Relaxed surfaces of CuS2 (Pa-3)

Miller indices refer to the conventional cell with roughly a = 5.8 Å. A slab's termination, or an adsorbate's site, needn't be the most stable one. Unless it was free, the lattice is the bulk crystal's, which may come from another functional.

A (100) slab with O added as an adsorbate (8 Cu, 1 O and 16 S atoms), relaxed in RPBE with the first 16 atoms held:
25
Lattice="5.9025 0 0 0 5.9025 0 0 0 24.1742" pbc="T T F"
S 2.314 2.253 5.783
S 0.638 5.204 5.783
Cu 0.112 2.945 6.544
Cu 2.839 5.897 6.544
S 5.305 0.561 6.851
S 3.549 3.513 6.851
S 2.345 0.654 8.818
S 0.606 3.605 8.818
Cu 5.894 0.037 9.355
Cu 2.96 2.988 9.355
S 5.305 2.403 9.963
S 3.548 5.354 9.963
S 2.354 2.403 11.711
S 0.597 5.354 11.711
Cu 2.943 0.037 12.319
Cu 0.009 2.988 12.319
S 5.295 0.631 12.893
S 3.549 3.607 12.867
S 0.555 3.578 14.693
S 2.322 0.585 14.89
Cu 0.058 0.065 15.138
Cu 3.032 2.952 15.125
S 5.259 2.362 15.803
S 3.119 5.102 16.279
O 4.573 5.505 16.611

A (100) slab with O added as an adsorbate (8 Cu, 1 O and 16 S atoms), relaxed in RPBE with the first 16 atoms held:
25
Lattice="5.9025 0 0 0 5.9025 0 0 0 24.1742" pbc="T T F"
S 2.314 2.253 5.783
S 0.638 5.204 5.783
Cu 0.112 2.945 6.544
Cu 2.839 5.897 6.544
S 5.305 0.561 6.851
S 3.549 3.513 6.851
S 2.345 0.654 8.818
S 0.606 3.605 8.818
Cu 5.894 0.037 9.355
Cu 2.96 2.988 9.355
S 5.305 2.403 9.963
S 3.548 5.354 9.963
S 2.354 2.403 11.711
S 0.597 5.354 11.711
Cu 2.943 0.037 12.319
Cu 0.009 2.988 12.319
S 5.286 0.653 12.845
S 3.564 3.589 12.869
S 2.285 0.604 14.821
S 0.557 3.548 14.84
Cu 5.812 0.095 15.128
Cu 2.984 2.891 15.118
S 5.216 2.288 15.902
S 3.594 5.202 15.929
O 3.394 5.382 17.398

A (100) slab with CO added as an adsorbate (1 C, 8 Cu, 1 O and 16 S atoms), relaxed in RPBE with the first 16 atoms held:
26
Lattice="5.9025 0 0 0 5.9025 0 0 0 24.1742" pbc="T T F"
S 2.314 2.253 5.783
S 0.638 5.204 5.783
Cu 0.112 2.945 6.544
Cu 2.839 5.897 6.544
S 5.305 0.561 6.851
S 3.549 3.513 6.851
S 2.345 0.654 8.818
S 0.606 3.605 8.818
Cu 5.894 0.037 9.355
Cu 2.96 2.988 9.355
S 5.305 2.403 9.963
S 3.548 5.354 9.963
S 2.354 2.403 11.711
S 0.597 5.354 11.711
Cu 2.943 0.037 12.319
Cu 0.009 2.988 12.319
S 3.563 3.604 12.834
S 5.321 0.625 12.891
S 2.371 0.571 14.736
S 0.586 3.482 14.722
Cu 3.02 2.951 15.083
Cu 5.886 5.886 15.543
S 5.219 2.329 15.853
S 3.512 5.198 15.87
C 0.492 5.587 17.432
O 0.56 5.614 18.574

A (100) slab with CO added as an adsorbate (1 C, 8 Cu, 1 O and 16 S atoms), relaxed in RPBE with the first 16 atoms held:
26
Lattice="5.9025 0 0 0 5.9025 0 0 0 24.1742" pbc="T T F"
S 2.314 2.253 5.783
S 0.638 5.204 5.783
Cu 0.112 2.945 6.544
Cu 2.839 5.897 6.544
S 5.305 0.561 6.851
S 3.549 3.513 6.851
S 2.345 0.654 8.818
S 0.606 3.605 8.818
Cu 5.894 0.037 9.355
Cu 2.96 2.988 9.355
S 5.305 2.403 9.963
S 3.548 5.354 9.963
S 2.354 2.403 11.711
S 0.597 5.354 11.711
Cu 2.943 0.037 12.319
Cu 0.009 2.988 12.319
S 5.266 0.654 12.914
S 3.562 3.662 12.871
Cu 2.861 4.251 14.938
Cu 5.162 5.491 14.89
S 0.65 3.7 14.953
S 2.564 1.428 15.799
S 3.653 5.678 16.52
S 0.215 3.004 16.891
C 1.388 1.666 17.172
O 1.357 1.029 18.198

A (100) slab with H added as an adsorbate (8 Cu, 1 H and 16 S atoms), relaxed in r2SCAN with the first 16 atoms held:
25
Lattice="5.7846 0 0 0 5.7846 0 0 0 23.9841" pbc="T T F"
S 2.261 2.202 5.798
S 0.632 5.094 5.798
Cu 0.096 2.88 6.546
Cu 2.797 5.773 6.546
S 5.192 0.556 6.854
S 3.485 3.448 6.854
S 2.292 0.646 8.762
S 0.6 3.538 8.762
Cu 5.771 0.041 9.282
Cu 2.906 2.934 9.282
S 5.195 2.351 9.893
S 3.482 5.243 9.893
S 2.302 2.351 11.591
S 0.59 5.243 11.591
Cu 2.879 0.041 12.202
Cu 0.013 2.934 12.202
S 5.171 0.628 12.778
S 3.431 3.558 12.797
S 0.522 3.527 14.548
Cu 2.815 2.705 14.847
Cu 5.746 0.101 14.968
S 5.033 2.318 15.603
S 2.015 0.809 15.834
S 3.491 5.135 15.896
H 3.65 5.023 17.232

A (100) slab (8 Cu and 16 S atoms), relaxed in r2SCAN with the first 16 atoms held:
24
Lattice="5.7846 0 0 0 5.7846 0 0 0 23.9841" pbc="T T F"
S 2.261 2.202 5.798
S 0.632 5.094 5.798
Cu 0.096 2.88 6.546
Cu 2.797 5.773 6.546
S 5.192 0.556 6.854
S 3.485 3.448 6.854
S 2.292 0.646 8.762
S 0.6 3.538 8.762
Cu 5.771 0.041 9.282
Cu 2.906 2.934 9.282
S 5.195 2.351 9.893
S 3.482 5.243 9.893
S 2.302 2.351 11.591
S 0.59 5.243 11.591
Cu 2.879 0.041 12.202
Cu 0.013 2.934 12.202
S 5.186 0.642 12.723
S 3.493 3.533 12.723
S 2.306 0.549 14.627
S 0.597 3.441 14.625
Cu 2.986 2.875 14.936
Cu 5.698 5.77 14.933
S 5.158 2.195 15.682
S 3.531 5.087 15.68

A (100) slab (8 Cu and 16 S atoms), relaxed in HSE06+D4 with the first 16 atoms held:
24
Lattice="5.7846 0 0 0 5.7846 0 0 0 23.9841" pbc="T T F"
S 2.261 2.202 5.798
S 0.632 5.094 5.798
Cu 0.096 2.88 6.546
Cu 2.797 5.773 6.546
S 5.192 0.556 6.854
S 3.485 3.448 6.854
S 2.292 0.646 8.762
S 0.6 3.538 8.762
Cu 5.771 0.041 9.282
Cu 2.906 2.934 9.282
S 5.195 2.351 9.893
S 3.482 5.243 9.893
S 2.302 2.351 11.591
S 0.59 5.243 11.591
Cu 2.879 0.041 12.202
Cu 0.013 2.934 12.202
S 5.19 0.653 12.674
S 3.487 3.545 12.674
S 2.311 0.519 14.558
S 0.581 3.411 14.558
Cu 2.968 2.862 14.895
Cu 5.709 5.754 14.895
S 5.153 2.193 15.608
S 3.524 5.085 15.608

A (100) slab with H added as an adsorbate (8 Cu, 1 H and 16 S atoms), relaxed in HSE06+D4 with the first 16 atoms held:
25
Lattice="5.7846 0 0 0 5.7846 0 0 0 23.9841" pbc="T T F"
S 2.261 2.202 5.798
S 0.632 5.094 5.798
Cu 0.096 2.88 6.546
Cu 2.797 5.773 6.546
S 5.192 0.556 6.854
S 3.485 3.448 6.854
S 2.292 0.646 8.762
S 0.6 3.538 8.762
Cu 5.771 0.041 9.282
Cu 2.906 2.934 9.282
S 5.195 2.351 9.893
S 3.482 5.243 9.893
S 2.302 2.351 11.591
S 0.59 5.243 11.591
Cu 2.879 0.041 12.202
Cu 0.013 2.934 12.202
S 5.166 0.624 12.732
S 3.419 3.559 12.767
S 0.517 3.507 14.49
Cu 2.81 2.658 14.773
Cu 5.775 0.082 14.909
S 5.043 2.318 15.531
S 2.024 0.795 15.807
S 3.482 5.134 15.849
H 3.647 5.022 17.181

A (210) slab (16 Cu and 32 S atoms), relaxed in r2SCAN:
48
Lattice="5.7846 0 0 0 12.9346 0 0 0 26.0538" pbc="T T F"
S 2.122 11.456 6.968
Cu 0.137 11.353 8.085
S 3.463 11.121 8.456
S 3.557 1.781 8.87
S 5.133 8.06 8.971
S 2.193 3.203 9.37
Cu 2.955 8.932 9.359
S 0.612 9.584 9.423
S 0.65 0.095 9.543
Cu 0.004 2.281 9.523
S 2.23 6.736 9.673
Cu 2.97 12.842 10.326
Cu 5.77 6.575 10.628
S 5.231 12.552 11.129
S 3.465 6.139 11.168
S 5.148 3.146 11.508
Cu 2.815 3.865 11.639
S 3.529 9.519 11.591
Cu 0.036 10.298 11.752
S 0.548 4.728 12.011
S 2.351 11.118 11.983
S 2.309 1.504 12.111
S 0.624 8.071 12.399
Cu 0.015 1.308 12.951
Cu 2.907 7.747 13.103
S 3.516 0.983 13.655
S 5.201 7.55 13.943
S 3.44 4.327 14.043
S 5.244 10.871 14.07
Cu 2.929 11.691 14.301
Cu 5.707 5.189 14.414
S 2.255 5.909 14.545
S 0.636 12.47 14.463
S 0.572 2.915 14.885
S 2.339 9.437 14.925
Cu 2.877 2.479 15.426
Cu 0.077 9.147 15.727
S 5.122 2.319 16.381
Cu 2.896 6.773 16.531
S 3.542 8.959 16.511
S 3.504 12.405 16.631
Cu 0.063 0.123 16.694
S 5.085 5.851 16.684
S 2.24 0.994 17.083
S 0.664 7.273 17.184
S 0.571 10.868 17.597
Cu 3.029 10.635 17.969
S 5.014 10.533 19.086

A (201) slab (16 Cu and 32 S atoms), relaxed in r2SCAN with the first 22 atoms held:
48
Lattice="5.7846 0 0 0 12.9346 0 0 0 26.8253" pbc="T T F"
Cu 2.892 5.174 11.211
Cu 0 11.641 11.211
S 5.201 4.391 11.472
S 0.584 1.032 11.722
S 3.476 11.902 11.994
S 2.309 8.544 12.244
Cu 2.892 1.293 12.505
Cu 0 7.761 12.505
S 3.476 6.978 12.766
S 2.309 3.619 13.015
S 5.201 1.554 13.288
S 0.584 11.131 13.537
Cu 0 3.88 13.798
Cu 2.892 10.348 13.798
S 5.201 9.565 14.059
S 0.584 6.206 14.309
S 3.476 4.141 14.581
S 2.309 0.783 14.831
Cu 0 0 15.092
Cu 2.892 6.467 15.092
S 3.476 12.152 15.353
S 2.309 8.793 15.602
S 2.223 11.243 7.278
S 3.55 9.777 7.761
Cu 0.04 10.536 7.976
S 0.605 1.104 8.352
S 5.1 12.504 8.745
Cu 2.728 0.118 8.779
S 0.692 8.702 9.159
S 2.3 3.564 9.635
Cu 2.899 9.229 9.993
S 3.468 1.951 10.09
Cu 0.114 2.619 10.053
S 2.225 11.441 10.478
S 5.206 9.238 10.678
S 0.622 5.963 10.976
S 5.173 6.758 15.889
S 0.656 3.393 16.133
Cu 2.819 2.491 16.291
Cu 5.705 9.054 16.254
S 5.178 1.87 16.587
S 0.566 11.252 17.02
S 3.491 9.342 17.176
Cu 2.92 11.611 17.556
S 2.309 1.048 18.263
S 5.09 11.796 18.536
Cu 5.604 1.054 18.671
S 3.638 1.63 19.681
